Relaxed structures from a DFT study of these cases:
- the reaction Ni* + Cl* + HBr(g) → NiBr* + HCl(g) at a top Ni atom (originally bonded to 5 Cl) on NiCl2(10-14)
- the reaction NiBr* + Cl* → Ni vacancy + NiClBr(g) at a top Ni atom (originally bonded to 5 Cl) on NiCl2(10-14)
- the reaction Ni* + 2 Cl* → Ni vacancy + NiCl2(g) at a top Ni atom (originally bonded to 5 Cl) on NiCl2(10-14)
- the reaction Ni* + 2 Cl* + HBr(g) → Ni vacancy + NiClBr(g) + HCl(g) at a top Ni atom (originally bonded to 5 Cl) on NiCl2(10-14)
- the etch reaction NiCl2(s) + HBr(g) → NiClBr(g) + HCl(g) of bulk NiCl2 (R-3m)
- a top Ni atom (originally bonded to 5 Cl) carrying 1 Br (the surface has 1 Cl fewer) on NiCl2(10-14)

They can include metastable forms and reference structures, such as a clean host or a free molecule. Learned potentials proposed many of the starting structures, and made any amorphous part.

A slab (1 Br, 47 Cl and 24 Ni atoms, net moment 48 μB), relaxed in r2SCAN+rVV10 with the first 18 atoms held:
72
Lattice="12.4831 0 0 -4.6805 11.5724 0 0 0 27.5" pbc="T T F"
Cl 9.55 1.821 6
Cl 6.689 3.749 6
Cl 3.828 5.678 6
Cl 0.968 7.607 6
Cl -1.893 9.536 6
Cl 7.73 11.464 6
Cl 4.924 1.132 6.312
Cl 2.064 3.06 6.312
Cl -0.797 4.989 6.312
Cl 8.825 6.918 6.312
Cl 5.965 8.847 6.312
Cl 3.104 10.775 6.312
Ni 7.295 1.563 6.384
Ni 4.435 3.492 6.384
Ni 1.574 5.42 6.384
Ni -1.287 7.349 6.384
Ni 8.336 9.278 6.384
Ni 5.475 11.207 6.384
Ni 4.867 1.046 8.716
Cl 7.226 1.459 8.702
Ni 2.004 2.974 8.717
Cl 4.362 3.386 8.701
Ni -0.86 4.9 8.721
Cl 1.5 5.314 8.702
Ni 8.765 6.827 8.72
Cl -1.359 7.24 8.701
Ni 5.907 8.76 8.719
Cl 8.264 9.171 8.702
Ni 3.046 10.69 8.715
Cl 5.405 11.098 8.702
Cl 2.514 0.645 8.751
Cl -0.346 2.572 8.757
Cl 9.274 4.495 8.761
Cl 6.414 6.432 8.757
Cl 3.557 8.362 8.751
Cl 0.696 10.29 8.751
Ni 2.474 0.578 11.141
Cl 4.82 0.979 11.105
Ni -0.388 2.505 11.149
Cl 1.964 2.908 11.107
Cl -0.903 4.831 11.111
Ni 6.37 6.367 11.148
Cl 8.72 6.761 11.11
Ni 3.51 8.298 11.141
Cl 5.86 8.697 11.109
Ni 0.649 10.221 11.139
Cl 3 10.623 11.104
Cl 0.12 0.168 11.165
Cl 9.737 2.086 11.182
Cl 6.865 4.023 11.18
Ni 9.227 4.428 11.156
Cl 4.01 5.96 11.165
Cl 1.153 7.881 11.157
Cl -1.707 9.809 11.158
Ni 0.067 0.061 13.485
Ni 9.699 1.978 13.502
Ni 6.78 3.946 13.501
Ni 3.933 5.871 13.485
Ni 1.074 7.779 13.476
Ni -1.774 9.699 13.474
Cl 0.59 10.129 13.547
Cl 2.428 0.49 13.551
Cl -0.424 2.426 13.557
Cl 9.166 4.338 13.557
Cl 6.308 6.302 13.554
Cl 3.445 8.221 13.55
Cl 4.521 3.693 13.875
Cl 1.681 5.599 13.86
Cl -1.178 7.509 13.856
Cl 8.461 9.443 13.866
Cl 5.631 11.362 13.876
Br 7.344 1.635 13.998

A slab (1 Br, 47 Cl and 24 Ni atoms, net moment 48 μB), relaxed in r2SCAN+rVV10 with the first 18 atoms held:
72
Lattice="12.4831 0 0 -4.6805 11.5724 0 0 0 27.5" pbc="T T F"
Cl 9.55 1.821 6
Cl 6.689 3.749 6
Cl 3.828 5.678 6
Cl 0.968 7.607 6
Cl -1.893 9.536 6
Cl 7.73 11.464 6
Cl 4.924 1.132 6.312
Cl 2.064 3.06 6.312
Cl -0.797 4.989 6.312
Cl 8.825 6.918 6.312
Cl 5.965 8.847 6.312
Cl 3.104 10.775 6.312
Ni 7.295 1.563 6.384
Ni 4.435 3.492 6.384
Ni 1.574 5.42 6.384
Ni -1.287 7.349 6.384
Ni 8.336 9.278 6.384
Ni 5.475 11.207 6.384
Ni 4.865 1.043 8.717
Cl 7.226 1.457 8.703
Ni 2.005 2.972 8.719
Cl 4.361 3.383 8.701
Ni -0.858 4.903 8.72
Cl 1.502 5.313 8.702
Ni 8.766 6.83 8.718
Cl -1.359 7.243 8.701
Ni 5.906 8.76 8.719
Cl 8.262 9.172 8.702
Ni 3.046 10.689 8.717
Cl 5.406 11.099 8.703
Cl 2.511 0.643 8.755
Cl -0.344 2.574 8.762
Cl 9.277 4.499 8.757
Cl 6.415 6.433 8.75
Cl 3.557 8.361 8.75
Cl 0.696 10.287 8.75
Cl 4.82 0.973 11.107
Cl 1.971 2.908 11.109
Ni 9.226 4.433 11.15
Cl -0.903 4.844 11.109
Ni 6.368 6.362 11.141
Cl 8.716 6.762 11.108
Ni 3.511 8.294 11.141
Cl 5.86 8.691 11.109
Ni 0.65 10.217 11.141
Cl 3 10.62 11.106
Cl 0.117 0.181 11.188
Ni 2.473 0.574 11.151
Cl 9.748 2.1 11.187
Ni -0.38 2.522 11.157
Cl 6.865 4.021 11.156
Cl 4.008 5.954 11.159
Cl 1.155 7.877 11.158
Cl -1.708 9.804 11.157
Ni 0.047 0.027 13.506
Ni 9.628 1.981 13.504
Ni 6.779 3.91 13.473
Ni 3.939 5.848 13.479
Cl 6.301 6.274 13.55
Ni 1.082 7.774 13.477
Cl 3.454 8.207 13.548
Ni -1.775 9.682 13.476
Cl 0.594 10.124 13.549
Cl 2.431 0.456 13.561
Cl 9.134 4.351 13.558
Br -0.391 2.505 13.718
Cl 5.58 11.357 13.843
Cl 7.374 1.717 13.856
Cl 4.527 3.657 13.858
Cl 1.69 5.593 13.868
Cl -1.171 7.498 13.857
Cl 8.451 9.411 13.856

A molecule (1 Br, 1 Cl and 1 Ni atoms, net moment 2 μB), relaxed in r2SCAN+rVV10:
3
pbc="F F F"
Ni 0.001 0.035 0.024
Cl 0.085 1.749 1.136
Br -0.086 -1.784 -1.159
